Relaxed structures: P4/mmm Sr2Nb5O9(001) on Fm-3m TiN(100)

1 cell of Sr2Nb5O9(001) on 2 of TiN(100), with [010] along [001]; the film is strained by +2.2% and +2.2% in the plane and −1.2% along its normal. The learned potential PET-MAD placed the film on the substrate, for up to three pairs of terminations. DFT then relaxed up to 6 Å on each side of the interface, with the rest of the substrate held and the rest of the film rigid, and the same atoms of each slab alone.

The interface (12 N, 5 Nb, 9 O, 2 Sr and 12 Ti atoms), relaxed in r2SCAN+rVV10:
40
Lattice="2.9929 2.9929 0 -2.9929 2.9929 0 0 0 35.84" pbc="T T F"
N -2.991 2.993 6.586
N 0.001 2.993 6.586
Ti -1.496 4.487 6.769
Ti 1.497 4.487 6.769
N -1.497 4.488 8.749
N 1.496 4.488 8.749
Ti -0.002 2.991 8.77
Ti 2.991 2.991 8.77
Ti 1.494 1.496 10.85
Ti 1.494 4.489 10.85
N 0 2.992 10.879
N 0 5.984 10.879
N 1.495 1.496 12.954
Ti -0.002 2.992 12.999
Ti 2.991 2.992 12.999
N 1.495 4.489 12.972
Ti 1.495 1.496 15.074
N -0.002 2.993 15.123
N 2.991 2.993 15.124
Ti 1.495 4.489 15.081
N 1.495 1.496 17.165
Ti -0.001 2.993 17.209
Ti 2.991 2.993 17.209
N 1.495 4.489 17.212
O 0.001 0.003 19.304
O -0.002 2.991 19.303
Nb 1.493 4.489 19.394
O 1.494 1.497 21.368
Nb 0.003 2.998 21.379
Nb 0 5.985 21.379
Nb 1.488 4.486 23.3
O 0 0.006 23.508
O -0.005 2.989 23.509
Sr -1.455 4.512 25.137
O 1.453 4.472 25.391
O 0.101 0.103 27.329
Nb -1.401 1.566 27.322
O 0.038 3.001 27.305
Sr -1.282 4.643 28.865
O 1.326 4.374 29.228

The strained slab of P4/mmm Sr2Nb5O9(001) alone (5 Nb, 9 O and 2 Sr atoms), relaxed in r2SCAN+rVV10:
16
Lattice="2.9929 2.9929 0 -2.9929 2.9929 0 0 0 23.04" pbc="T T F"
O -0.003 2.992 6.571
O 2.99 2.994 6.571
Nb 1.491 4.488 6.675
Nb 0 2.997 8.601
Nb 0 5.982 8.601
O 1.492 1.496 8.689
Nb 1.486 4.486 10.591
O -0.008 2.987 10.766
O 2.989 2.996 10.765
Sr -1.459 4.51 12.403
O 1.449 4.47 12.656
O 0.098 0.101 14.595
Nb -1.405 1.564 14.588
O 0.035 2.999 14.571
Sr -1.286 4.641 16.13
O 1.322 4.372 16.493

The interface (12 N, 5 Nb, 9 O, 2 Sr and 12 Ti atoms), relaxed in r2SCAN+rVV10:
40
Lattice="2.9929 2.9929 0 -2.9929 2.9929 0 0 0 35.84" pbc="T T F"
N -2.991 2.993 6.512
N 0.001 2.993 6.512
Ti -1.496 4.487 6.694
Ti 1.497 4.487 6.694
Ti -0.002 2.991 8.695
Ti 2.991 2.991 8.695
N -1.497 4.488 8.675
N 1.496 4.488 8.675
Ti 1.494 1.496 10.775
N 0 2.992 10.805
Ti 1.494 4.489 10.775
N 0 5.984 10.805
N 1.494 1.496 12.879
Ti -0.001 2.992 12.922
Ti 2.991 2.993 12.934
N 1.495 4.489 12.877
N 0.004 2.987 15.003
Ti -1.491 4.482 14.996
Ti 1.49 4.494 14.991
N 2.989 2.995 15.068
Ti 0.019 2.971 16.917
Ti 2.975 3.009 17.215
N -1.486 4.477 17.201
N 1.487 4.497 17.179
O -0.131 0.132 19.364
Sr -0.523 3.52 19.756
Nb -0.397 0.401 21.287
O -1.812 1.814 21.319
O 1.08 1.916 21.286
O -0.277 0.279 23.199
Sr -0.276 3.278 23.487
O -1.765 1.772 25.097
O 1.227 1.77 25.098
Nb -0.268 0.275 25.269
O -0.269 3.266 27.168
Nb -1.759 1.766 27.271
Nb 1.226 1.772 27.273
Nb -0.265 0.283 29.188
O -1.763 1.773 29.31
O 1.226 1.772 29.311

The strained slab of P4/mmm Sr2Nb5O9(001) alone (5 Nb, 9 O and 2 Sr atoms), relaxed in r2SCAN+rVV10:
16
Lattice="2.9929 2.9929 0 -2.9929 2.9929 0 0 0 23.04" pbc="T T F"
O -0.168 0.177 6.555
Sr -0.497 3.499 6.919
O 1.075 1.927 8.433
Nb -0.411 0.42 8.452
O -1.826 1.834 8.465
O -0.277 0.287 10.374
Sr -0.282 3.293 10.714
O -1.769 1.784 12.282
O 1.224 1.783 12.283
Nb -0.272 0.287 12.454
O -0.273 3.279 14.353
Nb -1.762 1.778 14.456
Nb 1.222 1.784 14.458
Nb -0.268 0.295 16.373
O -1.766 1.786 16.495
O 1.222 1.784 16.496
